Relaxed structures from a DFT study of an adlayer of TiCp on Al-terminated Al3Ti(110)

They can include metastable forms and reference structures, such as a clean host or a free molecule. Learned potentials proposed many of the starting structures, and made any amorphous part.

A slab (Al66C15H15Ti21, net moment 2.4 μB), relaxed in rev-vdW-DF2 with the first 48 atoms held:
117
Lattice="10.842 0 0 -2.7105 12.9145 0 0 0 27.5" pbc="T T F"
Al 1.355 2.152 6
Al 4.066 2.152 6
Al 6.776 2.152 6
Al 9.487 2.152 6
Al -1.355 6.457 6
Al 1.355 6.457 6
Al 4.066 6.457 6
Al 6.776 6.457 6
Al -1.355 10.762 6
Al 1.355 10.762 6
Al 4.066 10.762 6
Al 6.776 10.762 6
Al 0 0 7.355
Ti 2.711 0 7.355
Al 5.421 0 7.355
Ti 8.132 0 7.355
Ti 0 4.305 7.355
Al 2.71 4.305 7.355
Ti 5.421 4.305 7.355
Al 8.132 4.305 7.355
Al 0 8.61 7.355
Ti 2.711 8.61 7.355
Al 5.421 8.61 7.355
Ti 8.131 8.61 7.355
Al 1.355 2.152 8.71
Al 4.066 2.152 8.71
Al 6.776 2.152 8.71
Al 9.487 2.152 8.71
Al -1.355 6.457 8.71
Al 1.355 6.457 8.71
Al 4.066 6.457 8.71
Al 6.776 6.457 8.71
Al -1.355 10.762 8.71
Al 1.355 10.762 8.71
Al 4.066 10.762 8.71
Al 6.776 10.762 8.71
Ti 0 0 10.066
Al 2.711 0 10.066
Ti 5.421 0 10.066
Al 8.132 0 10.066
Al 0 4.305 10.066
Ti 2.71 4.305 10.066
Al 5.421 4.305 10.066
Ti 8.132 4.305 10.066
Ti 0 8.61 10.066
Al 2.711 8.61 10.066
Ti 5.421 8.61 10.066
Al 8.131 8.61 10.066
Al 1.348 2.132 11.418
Al 4.07 2.137 11.401
Al 6.782 2.156 11.406
Al 9.488 2.153 11.404
Al 1.356 6.453 11.449
Al 4.069 6.469 11.412
Al 6.777 6.454 11.393
Al 1.358 10.779 11.389
Al 4.063 10.765 11.372
Al 6.771 10.769 11.399
Al 9.478 6.433 11.49
Al -1.363 10.78 11.465
Al 2.708 4.295 12.708
Ti 8.115 8.62 12.735
Ti -0.002 12.909 12.742
Ti 0.024 4.294 12.815
Ti 5.408 4.312 12.817
Al -0.003 8.588 12.763
Ti 2.698 8.624 12.774
Ti 5.42 12.902 12.779
Al 5.397 8.589 12.949
Al 5.402 0.015 12.975
Al 8.153 4.335 13.005
Al -2.692 12.906 12.986
Al 6.793 2.144 14.048
Al 9.482 2.144 14.05
Al 6.771 6.447 14.049
Al 1.303 10.739 14.032
Al 4.037 10.785 13.987
Al 4.062 2.15 14.061
Al 1.38 2.167 14.092
Al 4.015 6.394 14.086
Al 6.739 10.802 14.062
Al 1.349 6.451 14.184
Al -1.374 10.754 14.233
Al -1.337 6.532 14.295
Ti 2.801 4.204 15.36
Ti 7.932 8.64 15.477
Ti -0.016 8.726 15.491
H 4.889 8.837 15.969
H 2.919 8.461 16.353
C 5.79 8.726 16.568
H 1.917 10.966 16.614
H 6.001 6.503 16.736
C 1.974 8.73 16.813
C 6.403 7.496 16.927
C 1.417 10.037 16.888
H 4.142 1.891 16.972
H 6.342 10.847 17.03
C 3.609 2.828 17.117
C 6.574 9.786 17.093
H 1.464 2.175 17.245
H 5.265 4.324 17.209
C 2.199 2.975 17.27
C 4.202 4.107 17.289
C 1.06 7.832 17.41
C 1.932 4.347 17.532
C 3.173 5.047 17.547
H 1.182 6.761 17.498
C 0.153 9.939 17.536
H 0.942 4.768 17.691
H 3.318 6.108 17.734
C 7.577 7.796 17.671
C 7.68 9.21 17.772
H -0.504 10.774 17.76
C -0.06 8.574 17.862
H 8.249 7.056 18.096
H 8.442 9.768 18.306
H -0.895 8.162 18.413

A slab (Al66C15H15Ti21, net moment 2.5 μB), relaxed in rev-vdW-DF2 with the first 48 atoms held:
117
Lattice="10.842 0 0 -2.7105 12.9145 0 0 0 27.5" pbc="T T F"
Al 1.355 2.152 6
Al 4.066 2.152 6
Al 6.776 2.152 6
Al 9.487 2.152 6
Al -1.355 6.457 6
Al 1.355 6.457 6
Al 4.066 6.457 6
Al 6.776 6.457 6
Al -1.355 10.762 6
Al 1.355 10.762 6
Al 4.066 10.762 6
Al 6.776 10.762 6
Al 0 0 7.355
Ti 2.711 0 7.355
Al 5.421 0 7.355
Ti 8.132 0 7.355
Ti 0 4.305 7.355
Al 2.71 4.305 7.355
Ti 5.421 4.305 7.355
Al 8.132 4.305 7.355
Al 0 8.61 7.355
Ti 2.711 8.61 7.355
Al 5.421 8.61 7.355
Ti 8.131 8.61 7.355
Al 1.355 2.152 8.71
Al 4.066 2.152 8.71
Al 6.776 2.152 8.71
Al 9.487 2.152 8.71
Al -1.355 6.457 8.71
Al 1.355 6.457 8.71
Al 4.066 6.457 8.71
Al 6.776 6.457 8.71
Al -1.355 10.762 8.71
Al 1.355 10.762 8.71
Al 4.066 10.762 8.71
Al 6.776 10.762 8.71
Ti 0 0 10.066
Al 2.711 0 10.066
Ti 5.421 0 10.066
Al 8.132 0 10.066
Al 0 4.305 10.066
Ti 2.71 4.305 10.066
Al 5.421 4.305 10.066
Ti 8.132 4.305 10.066
Ti 0 8.61 10.066
Al 2.711 8.61 10.066
Ti 5.421 8.61 10.066
Al 8.131 8.61 10.066
Al 1.349 2.131 11.403
Al 4.075 2.135 11.419
Al 6.778 2.158 11.4
Al 9.48 2.153 11.403
Al -1.355 6.454 11.389
Al 1.353 6.467 11.411
Al -1.351 10.767 11.397
Al 1.359 10.766 11.369
Al 4.062 10.779 11.392
Al 6.785 6.434 11.488
Al 4.065 6.451 11.451
Al 6.78 10.779 11.47
Al 2.712 4.291 12.71
Ti 8.148 8.614 12.735
Ti 8.133 0.013 12.765
Ti 0.014 4.311 12.816
Ti 5.399 4.295 12.815
Ti 2.723 8.625 12.777
Al 5.424 8.59 12.763
Ti 0 12.883 12.758
Al 0.024 8.586 12.949
Al 5.427 0.023 12.979
Al 8.111 4.336 13.001
Al 8.125 12.897 12.989
Al 9.48 2.139 14.041
Al 6.783 2.151 14.049
Al -1.348 6.442 14.046
Al 4.122 10.74 14.035
Al 1.385 10.786 13.987
Al 1.359 2.144 14.058
Al 4.036 2.172 14.096
Al 1.408 6.391 14.082
Al -1.322 10.8 14.064
Al 4.071 6.448 14.184
Al 6.795 10.749 14.238
Al 6.756 6.53 14.289
Ti 2.611 4.201 15.367
Ti 8.331 8.63 15.477
Ti 5.437 8.717 15.49
H 0.527 8.818 15.972
H 2.497 8.48 16.338
C -0.373 8.697 16.57
H 3.528 10.969 16.627
H -0.581 6.471 16.703
C 3.442 8.733 16.806
H 1.247 1.878 16.947
C -0.986 7.46 16.907
C 4.015 10.032 16.895
C 1.779 2.814 17.105
C -1.156 9.747 17.115
H -0.926 10.809 17.069
H 0.124 4.311 17.183
H 3.921 2.158 17.26
C 3.187 2.96 17.279
C 1.185 4.093 17.277
C 4.345 7.817 17.394
H 4.209 6.745 17.466
C 5.277 9.912 17.543
C 3.451 4.329 17.554
C 2.211 5.03 17.556
H 4.439 4.747 17.735
H 2.066 6.091 17.746
C 8.682 7.746 17.657
C 8.58 9.159 17.785
H 5.941 10.738 17.778
C 5.473 8.54 17.856
H 8.011 6.999 18.071
H 7.819 9.707 18.329
H 6.303 8.115 18.404

A slab (Al66C15H15Ti21, net moment 2.6 μB), relaxed in rev-vdW-DF2 with the first 48 atoms held:
117
Lattice="10.842 0 0 -2.7105 12.9145 0 0 0 27.5" pbc="T T F"
Al 1.355 2.152 6
Al 4.066 2.152 6
Al 6.776 2.152 6
Al 9.487 2.152 6
Al -1.355 6.457 6
Al 1.355 6.457 6
Al 4.066 6.457 6
Al 6.776 6.457 6
Al -1.355 10.762 6
Al 1.355 10.762 6
Al 4.066 10.762 6
Al 6.776 10.762 6
Al 0 0 7.355
Ti 2.711 0 7.355
Al 5.421 0 7.355
Ti 8.132 0 7.355
Ti 0 4.305 7.355
Al 2.71 4.305 7.355
Ti 5.421 4.305 7.355
Al 8.132 4.305 7.355
Al 0 8.61 7.355
Ti 2.711 8.61 7.355
Al 5.421 8.61 7.355
Ti 8.131 8.61 7.355
Al 1.355 2.152 8.71
Al 4.066 2.152 8.71
Al 6.776 2.152 8.71
Al 9.487 2.152 8.71
Al -1.355 6.457 8.71
Al 1.355 6.457 8.71
Al 4.066 6.457 8.71
Al 6.776 6.457 8.71
Al -1.355 10.762 8.71
Al 1.355 10.762 8.71
Al 4.066 10.762 8.71
Al 6.776 10.762 8.71
Ti 0 0 10.066
Al 2.711 0 10.066
Ti 5.421 0 10.066
Al 8.132 0 10.066
Al 0 4.305 10.066
Ti 2.71 4.305 10.066
Al 5.421 4.305 10.066
Ti 8.132 4.305 10.066
Ti 0 8.61 10.066
Al 2.711 8.61 10.066
Ti 5.421 8.61 10.066
Al 8.131 8.61 10.066
Al 1.358 2.15 11.401
Al 4.058 2.153 11.403
Al 6.775 2.172 11.393
Al 9.49 2.159 11.411
Al 1.36 6.436 11.408
Al 4.062 6.453 11.37
Al 6.772 6.455 11.376
Al 1.352 10.785 11.397
Al 4.062 10.758 11.398
Al 6.772 10.757 11.441
Al 9.476 6.437 11.471
Al -1.36 10.774 11.479
Ti 8.125 0.008 12.683
Al -0.014 8.583 12.744
Ti 8.109 8.605 12.749
Ti 2.699 0.01 12.785
Ti -0.013 4.28 12.782
Ti 5.411 4.316 12.774
Ti 2.696 8.617 12.785
Al 2.684 4.306 12.948
Al 5.403 8.632 12.948
Al 5.406 0.013 12.995
Al 8.141 4.328 12.984
Al 8.135 12.864 12.984
Al 4.035 6.436 13.986
Al 6.755 6.439 14.022
Al 1.281 10.727 14.047
Al 1.34 2.143 14.057
Al 4.028 2.175 14.058
Al 6.717 2.242 14.063
Al 9.471 2.156 14.092
Al 1.328 6.481 14.074
Al 4.012 10.753 14.079
Al 6.729 10.784 14.192
Al -1.324 6.47 14.255
Al -1.372 10.699 14.285
Ti 7.901 0.091 15.298
Ti 8.006 8.497 15.511
Ti 0.036 8.609 15.475
H 5.01 8.469 16.119
H 3.036 8.612 16.185
H 6.18 6.05 16.476
C 5.929 8.275 16.666
C 2.097 8.675 16.722
C 6.588 7.016 16.774
H 1.726 10.882 16.807
H 6.656 2.477 16.912
H 5.349 0.13 17.048
C 7.115 1.5 17.048
C 1.381 9.868 17
C 6.422 0.266 17.174
H 1.629 6.531 17.157
C 1.338 7.579 17.198
C 8.504 1.246 17.259
H 9.295 1.991 17.282
C 6.705 9.235 17.356
C 7.781 7.209 17.526
H 6.474 10.288 17.454
C 4.656 12.164 17.463
C 5.947 12.769 17.512
H 4.422 11.115 17.633
C 0.171 9.511 17.655
H 6.892 12.275 17.725
H 8.482 6.424 17.794
C 0.147 8.093 17.779
C 7.848 8.579 17.886
H -0.571 10.214 18.02
H -0.607 7.499 18.279
H 8.609 9.047 18.499

A slab (Al66C15H15Ti21, net moment 2.5 μB), relaxed in rev-vdW-DF2 with the first 48 atoms held:
117
Lattice="10.842 0 0 -2.7105 12.9145 0 0 0 27.5" pbc="T T F"
Al 1.355 2.152 6
Al 4.066 2.152 6
Al 6.776 2.152 6
Al 9.487 2.152 6
Al -1.355 6.457 6
Al 1.355 6.457 6
Al 4.066 6.457 6
Al 6.776 6.457 6
Al -1.355 10.762 6
Al 1.355 10.762 6
Al 4.066 10.762 6
Al 6.776 10.762 6
Al 0 0 7.355
Ti 2.711 0 7.355
Al 5.421 0 7.355
Ti 8.132 0 7.355
Ti 0 4.305 7.355
Al 2.71 4.305 7.355
Ti 5.421 4.305 7.355
Al 8.132 4.305 7.355
Al 0 8.61 7.355
Ti 2.711 8.61 7.355
Al 5.421 8.61 7.355
Ti 8.131 8.61 7.355
Al 1.355 2.152 8.71
Al 4.066 2.152 8.71
Al 6.776 2.152 8.71
Al 9.487 2.152 8.71
Al -1.355 6.457 8.71
Al 1.355 6.457 8.71
Al 4.066 6.457 8.71
Al 6.776 6.457 8.71
Al -1.355 10.762 8.71
Al 1.355 10.762 8.71
Al 4.066 10.762 8.71
Al 6.776 10.762 8.71
Ti 0 0 10.066
Al 2.711 0 10.066
Ti 5.421 0 10.066
Al 8.132 0 10.066
Al 0 4.305 10.066
Ti 2.71 4.305 10.066
Al 5.421 4.305 10.066
Ti 8.132 4.305 10.066
Ti 0 8.61 10.066
Al 2.711 8.61 10.066
Ti 5.421 8.61 10.066
Al 8.131 8.61 10.066
Al 1.35 2.131 11.403
Al 4.076 2.135 11.419
Al 6.78 2.16 11.4
Al 9.481 2.154 11.403
Al -1.355 6.453 11.393
Al 1.352 6.468 11.408
Al 4.066 6.453 11.449
Al -1.35 10.766 11.396
Al 1.361 10.765 11.36
Al 4.063 10.78 11.395
Al 6.785 6.436 11.491
Al 6.781 10.779 11.473
Al 2.715 4.285 12.71
Ti 8.15 8.615 12.74
Ti 8.136 0.017 12.765
Ti 0.016 4.31 12.816
Ti 5.4 4.297 12.818
Ti 2.725 8.624 12.774
Al 5.426 8.599 12.765
Ti 0.003 12.884 12.754
Al 5.429 0.03 12.975
Al 8.112 4.337 12.996
Al 0.026 8.586 12.959
Al 8.126 12.895 12.989
Al 9.484 2.14 14.041
Al 4.125 10.745 14.037
Al 1.391 10.791 13.968
Al 1.362 2.139 14.057
Al 4.038 2.173 14.097
Al 6.786 2.154 14.05
Al -1.34 6.43 14.054
Al 1.417 6.387 14.075
Al -1.313 10.808 14.062
Al 4.08 6.452 14.176
Al 6.802 10.745 14.249
Al 6.767 6.544 14.288
Ti 2.603 4.201 15.37
Ti 8.391 8.64 15.478
Ti 5.436 8.717 15.5
H 0.592 8.167 16.039
H 2.561 9.611 16.384
C -0.32 8.374 16.598
H -0.311 10.612 16.718
H 3.232 7.06 16.809
C 3.492 9.27 16.825
C -0.813 9.667 16.916
H 1.671 1.704 17.005
C 3.849 7.916 17.05
H 0.07 3.866 17.112
H -1.098 6.33 17.092
C -1.216 7.411 17.134
C 1.994 2.732 17.154
C 1.149 3.867 17.25
C 3.337 3.167 17.345
C 4.547 10.091 17.295
H 4.575 11.178 17.27
H 4.219 2.532 17.363
C 1.955 5.006 17.502
C 3.314 4.574 17.559
H 1.588 6.016 17.663
C 5.127 7.897 17.676
C 8.826 9.504 17.653
H 4.18 5.197 17.761
C 8.575 8.111 17.786
C 5.553 9.245 17.825
H 5.666 7.01 17.997
H 8.237 10.323 18.056
H 7.75 7.65 18.318
H 6.453 9.583 18.316

A slab (Al66C20H20Ti22, net moment 1.9 μB), relaxed in rev-vdW-DF2 with the first 48 atoms held:
128
Lattice="10.842 0 0 -2.7105 12.9145 0 0 0 27.5" pbc="T T F"
Al 1.355 2.152 6
Al 4.066 2.152 6
Al 6.776 2.152 6
Al 9.487 2.152 6
Al -1.355 6.457 6
Al 1.355 6.457 6
Al 4.066 6.457 6
Al 6.776 6.457 6
Al -1.355 10.762 6
Al 1.355 10.762 6
Al 4.066 10.762 6
Al 6.776 10.762 6
Al 0 0 7.355
Ti 2.711 0 7.355
Al 5.421 0 7.355
Ti 8.132 0 7.355
Ti 0 4.305 7.355
Al 2.71 4.305 7.355
Ti 5.421 4.305 7.355
Al 8.132 4.305 7.355
Al 0 8.61 7.355
Ti 2.711 8.61 7.355
Al 5.421 8.61 7.355
Ti 8.131 8.61 7.355
Al 1.355 2.152 8.71
Al 4.066 2.152 8.71
Al 6.776 2.152 8.71
Al 9.487 2.152 8.71
Al -1.355 6.457 8.71
Al 1.355 6.457 8.71
Al 4.066 6.457 8.71
Al 6.776 6.457 8.71
Al -1.355 10.762 8.71
Al 1.355 10.762 8.71
Al 4.066 10.762 8.71
Al 6.776 10.762 8.71
Ti 0 0 10.066
Al 2.711 0 10.066
Ti 5.421 0 10.066
Al 8.132 0 10.066
Al 0 4.305 10.066
Ti 2.71 4.305 10.066
Al 5.421 4.305 10.066
Ti 8.132 4.305 10.066
Ti 0 8.61 10.066
Al 2.711 8.61 10.066
Ti 5.421 8.61 10.066
Al 8.131 8.61 10.066
Al 1.352 2.135 11.415
Al 4.062 2.138 11.398
Al 6.778 2.168 11.39
Al 9.489 2.16 11.403
Al 1.356 6.453 11.45
Al 4.068 6.471 11.407
Al 6.775 6.46 11.368
Al 1.35 10.78 11.378
Al 4.061 10.755 11.396
Al 6.771 10.756 11.441
Al 9.477 6.436 11.478
Al -1.359 10.771 11.466
Ti 8.13 0.003 12.68
Al 2.697 4.306 12.71
Ti 8.106 8.61 12.747
Ti 0.011 4.284 12.819
Ti 5.4 4.312 12.804
Al -0.009 8.567 12.761
Ti 2.694 8.632 12.779
Ti -0.01 12.909 12.75
Al 5.406 0.015 13.001
Al 8.15 4.332 12.99
Al 5.391 8.613 12.963
Al -2.699 12.875 12.986
Al 6.771 6.447 14
Al 1.273 10.738 14.011
Al 9.473 2.144 14.071
Al 1.369 2.17 14.088
Al 4.027 2.161 14.055
Al 6.735 2.231 14.051
Al 4.011 6.393 14.077
Al 4.015 10.755 14.074
Al 1.363 6.452 14.199
Al -1.396 10.719 14.246
Al 6.719 10.791 14.188
Al -1.31 6.509 14.269
Ti 7.908 0.093 15.299
Ti 2.794 4.207 15.371
Ti 7.979 8.512 15.51
Ti 0.013 8.723 15.488
H 4.957 8.242 16.101
H 2.995 9.072 16.286
H 6.33 5.939 16.461
C 5.891 8.134 16.648
H 1.468 11.263 16.691
C 6.651 6.934 16.772
C 2.027 9.092 16.777
C 1.203 10.238 16.944
H 3.786 1.757 17.029
H 6.943 2.549 16.987
C 7.334 1.542 17.107
H 5.485 0.287 17.228
C 8.712 1.189 17.219
H 9.55 1.882 17.196
C 3.388 2.759 17.169
C 6.569 0.358 17.275
H 1.177 2.396 17.253
C 2.008 3.096 17.285
C 4.141 3.949 17.336
H 5.224 4.031 17.282
H 1.706 6.961 17.316
C 1.341 7.978 17.307
C 6.583 9.161 17.329
H 6.26 10.188 17.422
C 1.919 4.496 17.521
C 7.818 7.229 17.531
C 4.745 12.19 17.49
C 6.077 12.701 17.452
C 3.244 5.023 17.554
C 0.004 9.827 17.589
H 6.996 12.138 17.601
H 0.994 5.049 17.667
H 3.536 6.054 17.734
H 4.441 11.163 17.674
H 8.579 6.508 17.812
C 0.094 8.426 17.82
C 7.77 8.605 17.876
H -0.804 10.49 17.882
H -0.623 7.806 18.345
H 8.484 9.141 18.491

A slab (Al66C20H20Ti22, net moment 3 μB), relaxed in rev-vdW-DF2 with the first 48 atoms held:
128
Lattice="10.842 0 0 -2.7105 12.9145 0 0 0 27.5" pbc="T T F"
Al 1.355 2.152 6
Al 4.066 2.152 6
Al 6.776 2.152 6
Al 9.487 2.152 6
Al -1.355 6.457 6
Al 1.355 6.457 6
Al 4.066 6.457 6
Al 6.776 6.457 6
Al -1.355 10.762 6
Al 1.355 10.762 6
Al 4.066 10.762 6
Al 6.776 10.762 6
Al 0 0 7.355
Ti 2.711 0 7.355
Al 5.421 0 7.355
Ti 8.132 0 7.355
Ti 0 4.305 7.355
Al 2.71 4.305 7.355
Ti 5.421 4.305 7.355
Al 8.132 4.305 7.355
Al 0 8.61 7.355
Ti 2.711 8.61 7.355
Al 5.421 8.61 7.355
Ti 8.131 8.61 7.355
Al 1.355 2.152 8.71
Al 4.066 2.152 8.71
Al 6.776 2.152 8.71
Al 9.487 2.152 8.71
Al -1.355 6.457 8.71
Al 1.355 6.457 8.71
Al 4.066 6.457 8.71
Al 6.776 6.457 8.71
Al -1.355 10.762 8.71
Al 1.355 10.762 8.71
Al 4.066 10.762 8.71
Al 6.776 10.762 8.71
Ti 0 0 10.066
Al 2.711 0 10.066
Ti 5.421 0 10.066
Al 8.132 0 10.066
Al 0 4.305 10.066
Ti 2.71 4.305 10.066
Al 5.421 4.305 10.066
Ti 8.132 4.305 10.066
Ti 0 8.61 10.066
Al 2.711 8.61 10.066
Ti 5.421 8.61 10.066
Al 8.131 8.61 10.066
Al 4.072 2.134 11.393
Al 6.779 2.154 11.362
Al 9.488 2.152 11.381
Al 4.071 6.47 11.403
Al 6.776 6.46 11.395
Al 1.358 10.771 11.386
Al 4.064 10.766 11.37
Al 6.777 10.768 11.396
Al 1.347 2.128 11.465
Al 1.361 6.446 11.481
Al 9.481 6.446 11.472
Al -1.357 10.776 11.472
Al 2.713 4.274 12.742
Ti 8.134 0.007 12.771
Ti -0.003 4.295 12.76
Ti 5.424 4.311 12.788
Al 0.008 8.568 12.781
Ti 2.703 8.615 12.787
Ti 8.127 8.609 12.754
Ti -0.001 12.912 12.753
Al 0.029 0.002 12.989
Al 8.138 4.349 12.987
Al 5.402 8.61 12.957
Al 2.685 12.911 12.959
Al 6.758 2.121 13.961
Al 9.468 2.119 14.02
Al 4.043 2.164 14.043
Al 6.745 6.479 14.049
Al 1.311 10.741 14.025
Al 4.05 10.794 13.984
Al 4.007 6.397 14.059
Al 6.75 10.823 14.057
Al 1.373 2.165 14.239
Al -1.358 10.768 14.242
Al 1.339 6.401 14.311
Al -1.354 6.556 14.29
Ti -0.173 4.22 15.536
Ti 2.766 4.212 15.473
Ti 0.019 8.739 15.516
Ti 7.95 8.736 15.508
H 4.948 8.962 16.049
H 7.68 3.373 16.075
H 3 8.546 16.23
H 5.708 4.645 16.321
H 1.964 11.033 16.539
C 8.588 3.596 16.631
C 5.857 8.91 16.642
H 4.825 2.127 16.655
C 2.079 8.799 16.743
C 4.772 4.363 16.795
C 1.495 10.094 16.832
H 9.533 1.579 16.911
C 4.282 3.035 16.911
H 8.421 5.799 16.913
H 6.392 11.07 16.917
H 6.106 6.711 16.994
C 9.566 2.657 17.061
C 8.975 4.881 17.074
C 6.486 7.723 17.098
C 6.64 10.02 17.059
C 3.813 5.239 17.363
C 1.22 7.883 17.391
H 3.897 6.32 17.453
H 1.388 6.814 17.46
C 0.265 9.97 17.536
C 3.016 3.09 17.553
H 2.41 2.225 17.802
C -0.286 3.368 17.782
C 2.728 4.453 17.834
C -0.645 4.744 17.79
C 7.666 8.098 17.794
C 7.764 9.514 17.765
H -0.392 10.796 17.789
C 0.097 8.602 17.882
H 8.532 10.113 18.242
H 0.566 2.924 18.281
H -0.116 5.549 18.291
H 8.331 7.411 18.307
H 1.871 4.829 18.379
H -0.712 8.184 18.468

A slab (Al66C20H20Ti22, net moment 3.1 μB), relaxed in rev-vdW-DF2 with the first 48 atoms held:
128
Lattice="10.842 0 0 -2.7105 12.9145 0 0 0 27.5" pbc="T T F"
Al 1.355 2.152 6
Al 4.066 2.152 6
Al 6.776 2.152 6
Al 9.487 2.152 6
Al -1.355 6.457 6
Al 1.355 6.457 6
Al 4.066 6.457 6
Al 6.776 6.457 6
Al -1.355 10.762 6
Al 1.355 10.762 6
Al 4.066 10.762 6
Al 6.776 10.762 6
Al 0 0 7.355
Ti 2.711 0 7.355
Al 5.421 0 7.355
Ti 8.132 0 7.355
Ti 0 4.305 7.355
Al 2.71 4.305 7.355
Ti 5.421 4.305 7.355
Al 8.132 4.305 7.355
Al 0 8.61 7.355
Ti 2.711 8.61 7.355
Al 5.421 8.61 7.355
Ti 8.131 8.61 7.355
Al 1.355 2.152 8.71
Al 4.066 2.152 8.71
Al 6.776 2.152 8.71
Al 9.487 2.152 8.71
Al -1.355 6.457 8.71
Al 1.355 6.457 8.71
Al 4.066 6.457 8.71
Al 6.776 6.457 8.71
Al -1.355 10.762 8.71
Al 1.355 10.762 8.71
Al 4.066 10.762 8.71
Al 6.776 10.762 8.71
Ti 0 0 10.066
Al 2.711 0 10.066
Ti 5.421 0 10.066
Al 8.132 0 10.066
Al 0 4.305 10.066
Ti 2.71 4.305 10.066
Al 5.421 4.305 10.066
Ti 8.132 4.305 10.066
Ti 0 8.61 10.066
Al 2.711 8.61 10.066
Ti 5.421 8.61 10.066
Al 8.131 8.61 10.066
Al 4.068 2.136 11.388
Al 6.777 2.152 11.368
Al 9.486 2.152 11.384
Al 4.069 6.473 11.399
Al 6.775 6.461 11.395
Al 1.355 10.773 11.394
Al 4.061 10.764 11.365
Al 6.775 10.77 11.393
Al 1.345 2.128 11.465
Al 1.358 6.449 11.483
Al 9.479 6.448 11.47
Al -1.361 10.777 11.474
Al 2.709 4.273 12.743
Ti 2.703 0.002 12.754
Ti 8.128 0.007 12.769
Ti -0.005 4.297 12.753
Ti 5.419 4.314 12.786
Al 0.001 8.576 12.779
Ti 2.694 8.615 12.79
Ti 8.12 8.612 12.758
Al 0.022 0.007 12.995
Al 5.39 0.011 12.959
Al 8.137 4.351 12.984
Al 5.394 8.615 12.961
Al 6.766 2.131 13.973
Al 9.466 2.129 14.028
Al 4.044 2.165 14.037
Al 6.736 6.472 14.047
Al 1.295 10.745 14.035
Al 4.024 10.8 13.975
Al 3.996 6.397 14.05
Al 6.729 10.834 14.053
Al 1.375 2.168 14.24
Al -1.379 10.759 14.244
Al 1.337 6.415 14.312
Al -1.368 6.562 14.282
Ti -0.143 4.242 15.524
Ti 2.787 4.206 15.479
Ti -0.014 8.724 15.516
Ti 7.859 8.74 15.507
H 7.687 3.703 16.099
H 4.871 8.283 16.062
H 5.749 4.639 16.236
H 2.966 9.141 16.327
H 4.882 2.109 16.591
C 5.752 8.568 16.634
H 5.697 10.81 16.555
C 8.613 3.8 16.661
C 4.835 4.345 16.742
H 9.334 1.68 16.81
C 2 9.065 16.814
C 6.219 9.897 16.833
C 4.346 3.016 16.864
H 1.332 11.203 16.916
C 9.498 2.739 17.001
H 8.707 5.993 17.074
C 1.125 10.149 17.091
C 9.15 5.007 17.167
H 1.791 6.87 17.166
C 1.378 7.871 17.247
C 3.9 5.218 17.349
C 6.644 7.681 17.29
H 4 6.296 17.448
H 6.535 6.602 17.367
C 3.102 3.07 17.549
C 7.41 9.828 17.605
C -0.253 3.296 17.718
C -0.043 9.623 17.705
H 2.504 2.205 17.817
C -0.466 4.698 17.817
C 0.114 8.211 17.8
C 2.829 4.43 17.851
C 7.668 8.462 17.889
H 7.984 10.686 17.941
H -0.873 10.209 18.079
H 0.566 2.737 18.152
H 0.163 5.415 18.335
H -0.576 7.51 18.253
H 1.994 4.802 18.431
H 8.468 8.082 18.513
